Relaxed point defects in Mn4Si7 (P-4c2)

Each is one defect in a periodic cell, named by the atoms that it adds and removes. Nearby atoms may have rearranged, and its site needn't be the most stable one. Unless it was free, the lattice is the bulk crystal's, which may come from another functional.

One interstitial S atom (Mn32SSi56, net moment 2 μB), relaxed in r2SCAN with the lattice free:
89
Lattice="-5.5189 -5.5042 -0.0432 -5.5178 5.5032 -0.002 -0.0695 16.4462 -17.229" pbc="T T T"
Mn -5.588 16.418 -17.186
Si -7.372 17.985 -16.998
Si -7.597 12.627 -16.932
Si -3.801 14.749 -16.873
Si -9.229 14.861 -16.882
Mn -5.7 13.669 -16.084
Mn -5.571 19.179 -16.047
Si -1.861 15.703 -15.851
S -3.254 11.962 -15.424
Si -6.848 15.568 -15.366
Si -4.218 17.316 -15.428
Si -5.272 11.335 -15.181
Mn -8.353 13.743 -14.932
Mn -2.686 13.906 -14.783
Si -4.67 14.858 -14.131
Si -4.696 9.221 -14.03
Si -0.804 12.68 -14.016
Si -6.466 12.815 -13.95
Mn -8.259 11.038 -13.818
Mn -2.641 10.995 -13.636
Si -7.197 9.195 -12.923
Si -9.264 12.834 -12.881
Mn -5.475 11.009 -12.752
Si -3.676 12.961 -12.831
Si -7.293 14.656 -12.79
Mn -5.479 16.5 -12.645
Si -9.149 10.072 -11.762
Mn -5.489 8.26 -11.682
Si -3.655 10.083 -11.683
Si -7.348 11.906 -11.72
Si -1.816 11.933 -11.664
Mn -5.517 13.731 -11.679
Mn -8.259 8.258 -10.67
Si -4.618 6.431 -10.587
Mn -2.749 8.231 -10.65
Si -6.386 10.033 -10.566
Si -4.606 11.967 -10.553
Si -0.854 10.04 -10.54
Mn -8.255 10.993 -9.653
Mn -2.744 10.994 -9.614
Si -6.547 7.376 -9.4
Si -9.963 9.115 -9.399
Si -4.46 9.105 -9.393
Si -6.547 12.882 -9.394
Mn -5.505 5.486 -8.551
Mn -5.505 10.991 -8.539
Si -9.118 7.05 -8.181
Si -3.6 7.062 -8.184
Si -7.418 9.42 -8.173
Si -1.897 9.422 -8.146
Mn -5.513 2.728 -7.445
Mn -5.511 8.235 -7.423
Si -4.191 4.627 -6.819
Si -6.836 6.331 -6.816
Si -1.358 6.333 -6.845
Si -4.17 10.131 -6.816
Mn -8.275 8.229 -6.318
Mn -2.758 8.228 -6.298
Si -4.663 1.578 -5.549
Si -6.38 3.852 -5.539
Si -4.661 7.096 -5.521
Si -6.374 9.366 -5.521
Mn -8.279 5.47 -5.201
Mn -2.761 5.474 -5.194
Si -7.255 1.838 -4.353
Si -9.306 3.59 -4.345
Si -3.78 3.582 -4.322
Si -7.273 7.359 -4.316
Mn -5.509 -0.041 -4.137
Mn -5.539 5.475 -4.133
Si -3.665 0.894 -3.153
Si -7.394 4.517 -3.162
Si -1.881 4.535 -3.153
Si -3.663 6.403 -3.153
Mn -5.531 2.711 -3.117
Mn -5.522 8.222 -3.087
Si -6.373 0.859 -2.056
Mn -8.29 2.709 -2.055
Mn -2.774 2.698 -2.09
Si -4.621 -0.999 -2.003
Si -4.653 4.54 -2.03
Si -6.458 6.422 -2.027
Mn -8.276 -0.058 -1.207
Mn -2.786 -0.034 -1.023
Si -4.538 -3.696 -0.866
Si -6.606 -1.855 -0.86
Si -6.521 3.567 -0.878
Si -4.488 1.849 -0.8
Mn -0.131 -0.047 -0.034
